Relaxed structures from a DFT study of Si on B's site at the coherent twin boundary on (111) in BAs (F-43m); a rotation twin

They can include metastable forms, forms that only their symmetry keeps from distorting, and reference structures, such as a clean host or a free molecule. Many lattices were held, and may come from another functional. Learned potentials proposed many of the starting structures, and made any amorphous part.

A periodic cell with the fault and a point defect at one site (144 As, 143 B and 1 Si atoms, charge +1), relaxed in r2SCAN:
288
Lattice="10.1538 -5.8623 0 0 11.7246 0 0 0 33.2042" pbc="T T T"
As 5.077 -2.932 2.044
As 8.462 -2.932 2.045
As 0 -0.001 2.046
As 3.385 0 2.046
As 6.769 -0.001 2.046
As 1.693 2.93 2.046
As 5.077 2.93 2.046
As 8.462 2.93 2.044
As 0 5.862 2.045
As 3.385 5.862 2.046
As 6.769 5.862 2.045
As 1.692 8.793 2.045
B 6.769 -3.909 2.732
B 1.693 -0.978 2.734
B 5.077 -0.978 2.734
B 8.462 -0.978 2.734
B 0 1.954 2.734
B 3.385 1.954 2.735
B 6.769 1.954 2.734
B 1.692 4.885 2.735
B 5.077 4.885 2.735
B 8.461 4.884 2.734
B 0 7.816 2.732
B 3.385 7.816 2.734
As 6.769 -3.909 4.801
As 1.692 -0.978 4.805
As 5.077 -0.978 4.805
As 8.462 -0.978 4.804
As 0 1.954 4.805
As 3.385 1.954 4.806
As 6.77 1.954 4.805
As 1.692 4.885 4.805
As 5.077 4.885 4.805
As 8.461 4.884 4.804
As 0 7.816 4.801
As 3.385 7.816 4.804
B 8.46 -4.885 5.491
B 3.385 -1.955 5.495
B 6.77 -1.956 5.491
B 1.692 0.976 5.494
B 5.077 0.976 5.494
B 8.464 0.977 5.491
B 0 3.908 5.495
B 3.385 3.908 5.494
B 6.769 3.908 5.495
B 1.691 6.84 5.491
B 5.078 6.84 5.491
B 0 9.768 5.491
As 3.385 -1.955 7.564
As 6.771 -1.958 7.559
As 1.691 0.976 7.564
As 5.079 0.976 7.564
As 8.465 0.977 7.559
As -0.001 3.908 7.564
As 3.384 3.91 7.564
As 6.77 3.908 7.564
As 10.152 3.904 7.559
As 1.69 6.842 7.559
As 5.079 6.842 7.559
As 8.458 6.839 7.559
B 6.777 -0.005 8.242
B 3.385 5.871 8.243
B 10.146 5.858 8.243
B 5.078 -2.93 8.256
B 8.462 -2.933 8.256
B 3.385 -0.002 8.255
B 1.691 2.931 8.255
B 5.078 2.931 8.255
B 8.461 2.929 8.256
B 0.002 5.862 8.256
B 6.768 5.862 8.256
B 1.691 8.795 8.256
As 3.385 -0.008 10.349
As 6.788 -0.011 10.327
As 1.685 2.935 10.349
As 5.084 2.935 10.349
As 3.385 5.885 10.327
As 10.134 5.851 10.327
As 5.079 -2.93 10.35
As 8.462 -2.934 10.35
As 8.461 2.928 10.35
As 0.002 5.864 10.35
As 6.767 5.864 10.35
As 1.69 8.795 10.351
B 1.671 0.965 11.008
B 5.098 0.965 11.008
B 3.384 3.932 11.008
B 6.772 -1.958 11.051
B 10.15 -1.952 11.052
B 8.466 0.976 11.051
B 6.773 3.91 11.052
B 10.151 3.904 11.051
B 1.69 6.844 11.051
B 5.079 6.843 11.051
B 8.457 6.839 11.051
B 3.384 9.766 11.052
As 6.789 -1.975 13.125
As 10.15 -1.952 13.121
As 1.528 0.882 13.059
As 5.241 0.882 13.059
As 8.49 0.971 13.125
As 6.773 3.91 13.121
As 10.134 3.887 13.125
As 3.384 4.098 13.06
As 8.433 6.833 13.125
As 1.683 6.867 13.125
As 5.086 6.867 13.125
As 3.384 9.766 13.121
B 6.769 -3.908 13.827
B 10.103 -3.903 13.828
B 5.098 -1.024 13.828
B 8.464 -0.979 13.826
Si 3.385 1.954 13.826
B 6.82 1.959 13.828
B 1.662 4.927 13.828
B 5.107 4.927 13.828
B 8.459 4.884 13.826
B 0 7.816 13.827
B 3.384 7.819 13.826
B 1.671 10.701 13.828
As 6.769 -3.908 15.902
As 10.146 -3.912 15.905
As 5.084 -0.981 15.905
As 8.464 -0.979 15.9
As 6.776 1.95 15.905
As 1.692 4.894 15.905
As 5.077 4.894 15.905
As 8.459 4.884 15.9
As -0.001 7.817 15.902
As 3.384 7.82 15.9
As 1.684 10.743 15.905
As 3.384 1.954 16.104
B 8.458 -2.93 16.596
B 3.384 -0.038 16.632
B 6.773 -0.003 16.596
B 10.151 0.002 16.596
B 8.464 2.932 16.596
B 1.659 2.95 16.632
B 5.109 2.95 16.632
B 3.384 5.867 16.596
B 6.771 5.864 16.596
B 10.149 5.86 16.596
B 1.691 8.79 16.596
B 5.077 8.791 16.596
As 8.459 -2.93 18.671
As 3.384 -0.019 18.698
As 6.771 -0.001 18.67
As 10.152 0.002 18.671
As 1.676 2.941 18.698
As 5.093 2.941 18.698
As 8.464 2.932 18.671
As 3.385 5.864 18.67
As 6.771 5.864 18.671
As 10.152 5.861 18.67
As 1.692 8.791 18.671
As 5.077 8.791 18.671
B 8.462 -4.884 19.359
B 6.768 -1.955 19.359
B 10.142 -1.947 19.373
B 1.688 0.975 19.364
B 5.08 0.975 19.364
B 8.461 0.978 19.359
B 3.384 3.912 19.364
B 6.781 3.915 19.373
B 1.691 6.838 19.359
B 5.078 6.838 19.359
B 0.001 9.77 19.359
B 3.384 9.757 19.373
As 8.461 -4.885 21.432
As 6.768 -1.954 21.432
As 10.148 -1.951 21.44
As 1.69 0.976 21.435
As 5.078 0.976 21.436
As 8.461 0.977 21.432
As 3.384 3.91 21.436
As 6.774 3.911 21.44
As 1.692 6.839 21.432
As 5.077 6.839 21.432
As 0 9.77 21.432
As 3.384 9.765 21.44
B 6.769 -3.908 22.119
B 10.152 -3.907 22.121
B 5.077 -0.979 22.122
B 8.458 -0.975 22.123
B 3.384 1.954 22.12
B 6.77 1.955 22.122
B 1.69 4.886 22.121
B 5.078 4.886 22.121
B 8.464 4.887 22.124
B 0 7.816 22.119
B 3.384 7.813 22.124
B 1.692 10.746 22.121
As 6.769 -3.908 24.19
As 1.692 -0.977 24.191
As 5.077 -0.977 24.191
As 8.46 -0.976 24.192
As -0.001 1.954 24.191
As 3.385 1.954 24.19
As 6.769 1.954 24.191
As 1.692 4.886 24.191
As 5.077 4.886 24.191
As 8.463 4.886 24.192
As 0 7.816 24.19
As 3.384 7.815 24.192
B 5.077 -2.932 24.879
B 8.461 -2.931 24.879
B 0 0 24.881
B 3.384 -0.001 24.879
B 6.768 0 24.881
B 1.692 2.931 24.879
B 5.077 2.931 24.879
B 8.462 2.931 24.879
B -0.001 5.862 24.879
B 3.384 5.862 24.881
B 6.769 5.862 24.879
B 1.692 8.793 24.879
As 5.077 -2.932 26.971
As 8.461 -2.931 26.971
As 0 0 26.972
As 3.385 -0.001 26.971
As 6.769 0 26.972
As 1.692 2.931 26.971
As 5.077 2.931 26.971
As 8.461 2.931 26.972
As 0 5.862 26.971
As 3.385 5.862 26.972
As 6.769 5.862 26.971
As 1.692 8.793 26.971
B 6.769 -3.908 27.664
B 1.692 -0.977 27.664
B 5.077 -0.977 27.665
B 8.462 -0.977 27.665
B 0 1.954 27.665
B 3.385 1.954 27.664
B 6.769 1.954 27.664
B 1.693 4.885 27.665
B 5.077 4.885 27.665
B 8.462 4.885 27.665
B 0 7.816 27.664
B 3.385 7.816 27.664
As 6.769 -3.909 29.732
As 1.692 -0.978 29.732
As 5.077 -0.977 29.732
As 8.462 -0.978 29.732
As 0 1.954 29.732
As 3.385 1.954 29.731
As 6.769 1.954 29.732
As 1.692 4.885 29.732
As 5.077 4.885 29.732
As 8.461 4.885 29.732
As 0 7.816 29.732
As 3.385 7.816 29.732
B 8.462 -4.886 30.42
B 3.385 -1.954 30.42
B 6.769 -1.954 30.42
B 1.693 0.977 30.42
B 5.077 0.977 30.42
B 8.462 0.977 30.42
B 0 3.908 30.42
B 3.385 3.908 30.42
B 6.769 3.908 30.42
B 1.693 6.839 30.42
B 5.077 6.839 30.42
B 0 9.77 30.42
As 8.462 -4.886 32.49
As 3.385 -1.954 32.49
As 6.769 -1.955 32.49
As 1.692 0.976 32.49
As 5.077 0.977 32.49
As 8.462 0.976 32.49
As 0 3.908 32.49
As 3.385 3.908 32.49
As 6.769 3.908 32.49
As 1.692 6.839 32.49
As 5.077 6.839 32.49
As 0 9.77 32.49
B 5.077 -2.931 33.178
B 8.462 -2.932 33.178
B 0 0 33.179
B 3.385 0 33.179
B 6.769 0 33.179
B 1.693 2.931 33.179
B 5.077 2.931 33.179
B 8.461 2.931 33.178
B 0 5.862 33.178
B 3.385 5.862 33.179
B 6.769 5.862 33.179
B 1.693 8.793 33.178

A periodic cell with the fault and a point defect at one site (144 As, 143 B and 1 Si atoms, charge +1), relaxed in r2SCAN:
288
Lattice="10.1538 -5.8623 0 0 11.7246 0 0 0 33.2042" pbc="T T T"
As 8.433 -2.926 2.049
As 3.384 -0.19 1.983
As 6.773 -0.003 2.046
As 10.134 0.021 2.049
As 8.49 2.937 2.049
As 1.528 3.026 1.983
As 5.241 3.026 1.983
As 3.385 5.866 2.046
As 6.788 5.883 2.049
As 10.15 5.86 2.046
As 1.683 8.765 2.049
As 5.085 8.766 2.049
Si 3.385 1.954 2.75
B 6.769 -3.908 2.752
B 10.103 -3.914 2.752
B 5.107 -1.019 2.752
B 8.459 -0.976 2.75
B 6.82 1.949 2.752
B 1.671 4.931 2.752
B 5.098 4.931 2.752
B 8.464 4.886 2.75
B 0 7.816 2.752
B 3.385 7.813 2.75
B 1.663 10.706 2.752
As 6.769 -3.909 4.826
As 10.146 -3.904 4.829
As 5.077 -0.986 4.829
As 8.459 -0.976 4.824
As 6.777 1.958 4.829
As 1.684 4.889 4.829
As 5.084 4.889 4.829
As 8.464 4.886 4.824
As 0 7.816 4.826
As 3.384 7.813 4.824
As 1.692 10.738 4.829
As 3.384 1.954 5.028
B 6.772 -1.956 5.52
B 10.149 -1.952 5.52
B 8.464 0.975 5.52
B 6.773 3.91 5.52
B 10.151 3.906 5.52
B 1.692 6.842 5.52
B 5.077 6.842 5.52
B 8.459 6.838 5.52
B 3.384 9.765 5.52
B 1.659 0.958 5.556
B 5.11 0.958 5.556
B 3.384 3.946 5.556
As 6.77 -1.956 7.593
As 10.151 -1.953 7.592
As 1.676 0.968 7.62
As 5.093 0.967 7.62
As 8.463 0.976 7.593
As 3.384 3.926 7.62
As 6.771 3.909 7.592
As 10.152 3.906 7.593
As 1.691 6.841 7.593
As 5.077 6.841 7.593
As 8.459 6.838 7.593
As 3.384 9.768 7.592
B 5.078 -2.931 8.283
B 8.461 -2.933 8.283
B 3.384 -0.004 8.287
B 6.781 -0.007 8.296
B 1.688 2.933 8.287
B 5.08 2.933 8.287
B 8.461 2.929 8.283
B 0.001 5.863 8.283
B 3.384 5.876 8.296
B 6.767 5.863 8.283
B 10.142 5.855 8.296
B 1.691 8.794 8.283
As 5.077 -2.931 10.377
As 8.461 -2.932 10.377
As 3.384 -0.002 10.38
As 6.774 -0.003 10.384
As 1.69 2.932 10.38
As 5.078 2.932 10.38
As 8.461 2.93 10.377
As 0 5.863 10.377
As 3.384 5.868 10.384
As 6.768 5.863 10.377
As 10.148 5.859 10.384
As 1.691 8.794 10.377
B 6.77 -1.956 11.073
B 10.152 -1.954 11.07
B 1.69 0.976 11.071
B 5.078 0.976 11.071
B 8.463 0.977 11.073
B 3.384 3.91 11.071
B 6.77 3.909 11.071
B 10.152 3.906 11.073
B 1.69 6.841 11.073
B 5.077 6.841 11.073
B 8.459 6.839 11.073
B 3.384 9.769 11.071
As 8.46 -4.885 13.14
As 3.384 -1.955 13.138
As 6.769 -1.955 13.14
As 10.153 -1.954 13.138
As 1.691 0.977 13.139
As 5.077 0.977 13.139
As 8.462 0.977 13.14
As 3.384 3.909 13.139
As 6.769 3.909 13.138
As 1.691 6.84 13.14
As 5.077 6.84 13.14
As -0.001 9.769 13.14
B 6.768 -3.908 13.828
B 10.153 -3.908 13.826
B 1.692 -0.978 13.826
B 5.076 -0.978 13.826
B 8.461 -0.977 13.827
B 3.384 1.954 13.825
B 6.769 1.954 13.826
B 1.691 4.885 13.826
B 5.077 4.885 13.826
B 8.461 4.885 13.827
B -0.001 7.816 13.828
B 3.384 7.816 13.827
As 6.769 -3.908 15.898
As 1.692 -0.977 15.897
As 5.076 -0.977 15.897
As 8.461 -0.977 15.897
As -0.001 1.954 15.897
As 3.384 1.954 15.896
As 6.769 1.954 15.897
As 1.692 4.885 15.897
As 5.077 4.885 15.897
As 8.461 4.885 15.897
As 0 7.816 15.898
As 3.384 7.816 15.897
B 5.076 -2.931 16.585
B 8.461 -2.931 16.585
B 0 0 16.585
B 3.384 0 16.584
B 6.769 0 16.585
B 1.692 2.931 16.584
B 5.076 2.931 16.584
B 8.461 2.931 16.585
B -0.001 5.862 16.585
B 3.384 5.862 16.585
B 6.769 5.862 16.585
B 1.692 8.793 16.585
As 5.077 -2.931 18.656
As 8.462 -2.931 18.656
As 0 0 18.656
As 3.384 0 18.655
As 6.769 0 18.656
As 1.692 2.931 18.655
As 5.077 2.931 18.655
As 8.461 2.931 18.656
As 0 5.862 18.656
As 3.384 5.862 18.656
As 6.769 5.862 18.656
As 1.692 8.794 18.656
B 8.461 -4.885 19.344
B 3.384 -1.954 19.344
B 6.769 -1.954 19.344
B 1.692 0.977 19.344
B 5.076 0.977 19.344
B 8.461 0.977 19.344
B 0 3.908 19.344
B 3.384 3.908 19.344
B 6.769 3.908 19.344
B 1.692 6.839 19.344
B 5.077 6.839 19.344
B 0 9.77 19.344
As 8.462 -4.885 21.415
As 3.385 -1.954 21.414
As 6.769 -1.954 21.415
As 1.693 0.977 21.414
As 5.077 0.977 21.414
As 8.462 0.977 21.415
As 0 3.908 21.414
As 3.385 3.908 21.414
As 6.769 3.908 21.414
As 1.693 6.839 21.415
As 5.077 6.839 21.415
As 0 9.77 21.415
B 6.769 -3.908 22.103
B 1.693 -0.977 22.103
B 5.077 -0.977 22.103
B 8.462 -0.977 22.103
B 0 1.954 22.103
B 3.385 1.954 22.103
B 6.769 1.954 22.103
B 1.692 4.885 22.103
B 5.077 4.885 22.103
B 8.461 4.885 22.103
B 0 7.816 22.103
B 3.385 7.816 22.103
As 6.77 -3.908 24.172
As 1.693 -0.977 24.172
As 5.078 -0.977 24.172
As 8.462 -0.977 24.172
As 0.001 1.954 24.172
As 3.385 1.954 24.173
As 6.77 1.954 24.172
As 1.693 4.885 24.172
As 5.078 4.885 24.172
As 8.462 4.885 24.172
As 0.001 7.816 24.172
As 3.385 7.816 24.172
B 5.077 -2.931 24.862
B 8.462 -2.931 24.862
B 0.001 0 24.861
B 3.385 0 24.862
B 6.769 0 24.861
B 1.693 2.931 24.862
B 5.077 2.931 24.863
B 8.462 2.931 24.862
B 0.001 5.862 24.862
B 3.385 5.862 24.861
B 6.77 5.862 24.862
B 1.693 8.793 24.862
As 5.077 -2.932 26.954
As 8.461 -2.931 26.954
As 0.001 0 26.952
As 3.385 0 26.955
As 6.769 0 26.952
As 1.693 2.931 26.955
As 5.077 2.931 26.955
As 8.463 2.931 26.954
As 0 5.862 26.954
As 3.385 5.861 26.952
As 6.77 5.862 26.954
As 1.693 8.792 26.954
B 1.693 -0.977 27.649
B 5.078 -0.977 27.649
B 8.46 -0.976 27.646
B 0.001 1.954 27.649
B 6.77 1.954 27.649
B 1.693 4.885 27.649
B 5.077 4.885 27.649
B 8.465 4.886 27.646
B 3.385 7.813 27.646
B 6.77 -3.908 27.651
B 3.385 1.954 27.651
B 0.001 7.816 27.651
As 6.77 -3.909 29.718
As 10.153 -3.908 29.715
As 5.077 -0.979 29.715
As 8.456 -0.975 29.711
As 3.385 1.954 29.719
As 6.771 1.954 29.715
As 1.691 4.886 29.715
As 5.079 4.886 29.715
As 8.467 4.888 29.711
As 0 7.816 29.718
As 3.385 7.81 29.711
As 1.692 10.745 29.715
B 8.463 -4.885 30.408
B 6.769 -1.954 30.408
B 10.146 -1.95 30.394
B 1.692 0.976 30.406
B 5.078 0.976 30.406
B 8.461 0.977 30.408
B 3.385 3.909 30.406
B 6.778 3.912 30.394
B 1.692 6.838 30.408
B 5.078 6.838 30.408
B 0.002 9.77 30.408
B 3.385 9.761 30.394
As 8.462 -4.884 32.481
As 6.767 -1.956 32.481
As 10.135 -1.944 32.457
As 1.685 0.972 32.478
As 5.084 0.972 32.478
As 8.461 0.979 32.481
As 3.385 3.916 32.478
As 6.789 3.919 32.457
As 1.69 6.837 32.481
As 5.079 6.837 32.481
As 3.385 9.748 32.457
As 0.002 9.769 32.481
B 3.385 -0.025 33.131
B 1.672 2.943 33.131
B 5.098 2.943 33.131
B 8.457 -2.931 33.176
B 6.773 -0.003 33.177
B 10.151 0.003 33.176
B 8.466 2.931 33.176
B 3.385 5.866 33.177
B 6.772 5.865 33.176
B 10.151 5.86 33.177
B 1.691 8.789 33.176
B 5.079 8.789 33.176

A periodic cell with the fault and a point defect at one site (144 As, 143 B and 1 Si atoms, charge +1), relaxed in r2SCAN:
288
Lattice="10.1538 -5.8623 0 0 11.7246 0 0 0 33.2042" pbc="T T T"
As 5.074 -2.929 2.061
As 8.454 -2.926 2.066
As 3.393 0.005 2.066
As 6.77 0.001 2.063
As 1.7 2.936 2.066
As 5.08 2.933 2.061
As 8.462 2.923 2.066
As 0 5.86 2.061
As 3.385 5.863 2.063
As 6.762 5.867 2.066
As 1.693 8.785 2.066
As 0 0.001 2.265
B 6.765 -3.905 2.757
B 1.726 -0.995 2.793
B 5.08 -0.978 2.757
B 8.462 -0.973 2.757
B 0 1.993 2.793
B 3.389 1.957 2.757
B 6.767 1.953 2.757
B 1.693 4.889 2.757
B 5.075 4.885 2.757
B 8.429 4.867 2.793
B 0 7.812 2.757
B 3.387 7.815 2.757
As 6.768 -3.907 4.831
As 5.079 -0.977 4.832
As 8.461 -0.974 4.832
As 3.387 1.956 4.831
As 6.768 1.953 4.832
As 1.693 4.888 4.832
As 5.075 4.885 4.832
As 0 7.815 4.831
As 3.387 7.816 4.832
As 1.709 -0.986 4.859
As 0 1.973 4.859
As 8.446 4.877 4.859
B 8.458 -4.882 5.525
B 3.397 -1.96 5.534
B 6.771 -1.953 5.52
B 1.696 0.98 5.525
B 5.077 0.976 5.52
B 8.461 0.979 5.52
B 0 3.923 5.534
B 3.384 3.909 5.52
B 6.758 3.902 5.534
B 1.694 6.841 5.52
B 5.078 6.839 5.52
B 0 9.767 5.525
As 8.46 -4.884 7.595
As 3.39 -1.957 7.599
As 6.77 -1.954 7.591
As 1.694 0.978 7.595
As 5.077 0.977 7.591
As 8.461 0.978 7.591
As 0 3.914 7.599
As 3.384 3.909 7.591
As 6.764 3.906 7.599
As 1.693 6.84 7.591
As 5.077 6.839 7.591
As 0 9.769 7.595
B 5.08 -2.932 8.284
B 8.462 -2.929 8.282
B 0 0.001 8.281
B 3.387 0 8.282
B 6.77 0.001 8.28
B 1.693 2.933 8.282
B 5.074 2.93 8.284
B 8.46 2.931 8.282
B 0 5.867 8.284
B 3.385 5.863 8.28
B 6.768 5.862 8.282
B 1.694 8.793 8.282
As 5.079 -2.932 10.375
As 8.462 -2.93 10.375
As 0 0 10.374
As 3.386 0 10.375
As 6.77 0.001 10.373
As 1.693 2.932 10.375
As 5.076 2.931 10.375
As 8.461 2.931 10.375
As 0 5.864 10.375
As 3.385 5.863 10.374
As 6.769 5.863 10.375
As 1.693 8.793 10.375
B 8.461 -4.885 11.066
B 3.385 -1.954 11.067
B 6.77 -1.953 11.067
B 1.693 0.978 11.066
B 5.077 0.977 11.068
B 8.461 0.977 11.067
B 0 3.909 11.067
B 3.385 3.909 11.067
B 6.769 3.908 11.067
B 1.693 6.84 11.068
B 5.077 6.839 11.067
B 0 9.771 11.066
As 8.462 -4.885 13.134
As 3.385 -1.954 13.135
As 6.77 -1.954 13.135
As 1.693 0.977 13.134
As 5.078 0.977 13.135
As 8.462 0.977 13.135
As 0 3.909 13.135
As 3.385 3.909 13.135
As 6.769 3.908 13.135
As 1.693 6.839 13.135
As 5.077 6.839 13.135
As 0 9.771 13.134
B 6.769 -3.908 13.822
B 1.693 -0.977 13.822
B 5.077 -0.977 13.822
B 8.462 -0.977 13.822
B 0 1.954 13.822
B 3.385 1.954 13.822
B 6.77 1.954 13.822
B 1.693 4.885 13.822
B 5.077 4.885 13.822
B 8.462 4.885 13.822
B 0 7.816 13.822
B 3.385 7.816 13.822
As 6.77 -3.908 15.893
As 1.693 -0.977 15.892
As 5.077 -0.977 15.893
As 8.462 -0.977 15.893
As 0.001 1.955 15.892
As 3.385 1.954 15.893
As 6.77 1.955 15.893
As 1.693 4.885 15.893
As 5.078 4.885 15.893
As 8.462 4.885 15.892
As 0.001 7.817 15.893
As 3.385 7.817 15.893
B 5.077 -2.931 16.581
B 8.462 -2.931 16.581
B 0 0 16.581
B 3.385 0 16.581
B 6.77 0 16.581
B 1.693 2.931 16.581
B 5.077 2.931 16.581
B 8.462 2.931 16.581
B 0 5.862 16.581
B 3.385 5.862 16.581
B 6.77 5.863 16.581
B 1.693 8.794 16.581
As 5.077 -2.931 18.651
As 8.462 -2.931 18.651
As 0.001 0 18.651
As 3.385 0 18.651
As 6.77 0 18.651
As 1.693 2.931 18.651
As 5.078 2.931 18.651
As 8.462 2.931 18.651
As 0.001 5.863 18.651
As 3.385 5.863 18.651
As 6.77 5.863 18.651
As 1.693 8.794 18.651
B 8.462 -4.885 19.34
B 3.385 -1.954 19.34
B 6.769 -1.954 19.34
B 1.693 0.977 19.34
B 5.077 0.977 19.34
B 8.462 0.977 19.34
B 0 3.908 19.34
B 3.385 3.908 19.34
B 6.77 3.908 19.34
B 1.693 6.839 19.34
B 5.077 6.84 19.34
B 0 9.771 19.34
As 8.462 -4.885 21.411
As 3.385 -1.954 21.41
As 6.77 -1.954 21.41
As 1.693 0.977 21.411
As 5.078 0.977 21.41
As 8.462 0.977 21.41
As 0.001 3.908 21.41
As 3.385 3.909 21.41
As 6.77 3.908 21.41
As 1.693 6.839 21.41
As 5.077 6.84 21.41
As 0.001 9.771 21.41
B 6.769 -3.908 22.099
B 1.693 -0.977 22.099
B 5.077 -0.976 22.098
B 8.462 -0.977 22.098
B 0 1.954 22.099
B 3.385 1.954 22.099
B 6.77 1.954 22.098
B 1.693 4.885 22.098
B 5.077 4.886 22.098
B 8.462 4.885 22.099
B 0 7.816 22.099
B 3.385 7.816 22.098
As 6.769 -3.908 24.168
As 1.693 -0.977 24.169
As 5.077 -0.976 24.167
As 8.462 -0.977 24.167
As 0.001 1.954 24.169
As 3.386 1.955 24.168
As 6.77 1.954 24.167
As 1.693 4.885 24.167
As 5.078 4.886 24.167
As 8.462 4.885 24.169
As 0.001 7.816 24.168
As 3.385 7.816 24.167
B 5.075 -2.93 24.856
B 8.462 -2.931 24.858
B 0 0 24.86
B 3.385 0 24.858
B 6.77 0 24.86
B 1.693 2.931 24.858
B 5.08 2.932 24.856
B 8.462 2.931 24.858
B 0 5.86 24.856
B 3.385 5.862 24.86
B 6.769 5.862 24.858
B 1.693 8.793 24.858
As 5.072 -2.928 26.946
As 5.083 2.934 26.946
As 0 5.856 26.946
As 8.46 -2.93 26.95
As 0 0 26.954
As 3.387 0.001 26.95
As 6.77 0 26.953
As 1.694 2.932 26.95
As 8.462 2.929 26.95
As 3.385 5.862 26.953
As 6.768 5.863 26.95
As 1.693 8.792 26.95
B 6.762 -3.903 27.635
B 1.694 -0.977 27.647
B 5.077 -0.976 27.649
B 8.462 -0.978 27.649
B 0.001 1.955 27.647
B 3.393 1.959 27.635
B 6.771 1.954 27.649
B 1.693 4.885 27.649
B 5.078 4.886 27.649
B 8.461 4.885 27.647
B 0.001 7.807 27.635
B 3.384 7.817 27.649
As 6.75 -3.897 29.694
As 1.7 -0.981 29.715
As 5.077 -0.974 29.718
As 8.46 -0.978 29.718
As 0 1.963 29.715
As 3.404 1.965 29.694
As 6.772 1.953 29.718
As 1.695 4.884 29.718
As 5.077 4.888 29.718
As 8.455 4.881 29.715
As 0 7.795 29.694
As 3.383 7.816 29.718
B 8.441 -4.873 30.368
B 3.389 -1.956 30.413
B 6.767 -1.95 30.412
B 1.714 0.989 30.368
B 5.082 0.978 30.413
B 8.46 0.973 30.413
B 0.001 3.913 30.413
B 3.388 3.912 30.413
B 6.766 3.907 30.413
B 1.695 6.835 30.413
B 5.073 6.84 30.413
B 0.001 9.747 30.368
As 8.298 -4.79 32.424
As 1.857 1.072 32.424
As 0 9.582 32.424
As 3.389 -1.956 32.486
As 6.75 -1.932 32.49
As 5.105 0.984 32.49
As 8.453 0.95 32.49
As 0 3.913 32.486
As 3.404 3.93 32.49
As 6.766 3.907 32.486
As 1.701 6.813 32.49
As 5.049 6.846 32.49
B 5.075 -2.929 33.191
B 8.441 -2.884 33.193
Si 0 0.001 33.191
B 3.436 -0.005 33.193
B 6.77 0.001 33.193
B 5.08 2.933 33.191
B 8.432 2.89 33.193
B 1.714 2.978 33.193
B 0 5.86 33.191
B 3.385 5.863 33.193
B 6.719 5.858 33.193
B 1.723 8.753 33.193
